Relaxed surfaces of NbZr3C4 (Cmmm)

Miller indices refer to the conventional cell with roughly a = 6.6 Å, b = 9.3 Å, c = 3.3 Å. A slab's termination, or an adsorbate's site, needn't be the most stable one. Unless it was free, the lattice is the bulk crystal's, which may come from another functional.

A (010) slab (12 C, 3 Nb and 9 Zr atoms), relaxed in r2SCAN with the first 8 atoms held:
24
Lattice="3.2859 0 0 0 6.5825 0 0 0 26.6499" pbc="T T F"
C 0 3.291 12.143
C 0 0 12.228
Zr 1.643 1.646 12.186
Zr 1.643 4.937 12.186
Nb 0 0 14.507
C 1.643 1.592 14.507
Zr 0 3.291 14.507
C 1.643 4.991 14.507
C 0 0 7.556
Zr 1.643 1.647 7.624
C 0 3.291 7.629
Zr 1.643 4.936 7.624
C 1.643 1.699 9.839
C 1.643 4.883 9.839
Zr 0 0 9.896
Nb 0 3.291 9.883
Zr 1.643 1.622 16.794
Zr 1.643 4.961 16.794
C 0 0 16.854
C 0 3.291 16.914
Nb 0 3.291 18.97
Zr 0 0 19.095
C 1.643 1.715 19.158
C 1.643 4.868 19.158

A (201) slab (20 C, 5 Nb and 15 Zr atoms), relaxed in r2SCAN:
40
Lattice="6.5716 0 0 0.0112 6.5715 0 0 0 24.3774" pbc="T T F"
C 4.886 1.675 7.542
C 1.683 4.883 7.542
C 1.674 1.671 7.605
Zr 6.573 3.277 7.608
C 4.893 4.885 7.553
Zr 3.288 6.568 7.608
Zr 6.58 6.568 7.631
Nb 3.283 3.278 7.751
C 3.252 0.025 9.837
C 0.03 3.252 9.837
C 3.266 3.261 9.806
C 0.024 0.024 9.859
Nb 1.624 1.622 9.901
Zr 4.937 1.632 9.897
Zr 1.641 4.935 9.897
Zr 4.946 4.938 9.907
C 1.621 1.618 12.142
Nb 0 0 12.189
Zr 3.286 0 12.189
C 4.958 1.617 12.189
Zr 0.006 3.286 12.189
Zr 3.291 3.286 12.189
C 1.625 4.955 12.189
C 4.962 4.954 12.236
Zr 1.636 1.633 14.471
Zr 4.942 1.637 14.48
C 6.552 3.319 14.54
Zr 1.645 4.939 14.48
Nb 4.958 4.95 14.476
C 3.33 6.547 14.54
C 6.559 6.547 14.519
C 3.317 3.311 14.571
Nb 3.299 3.294 16.626
Zr 0.003 0.003 16.747
Zr 3.294 0.004 16.77
C 1.69 1.687 16.824
C 4.9 1.688 16.835
Zr 0.009 3.294 16.77
C 1.696 4.897 16.835
C 4.909 4.901 16.773
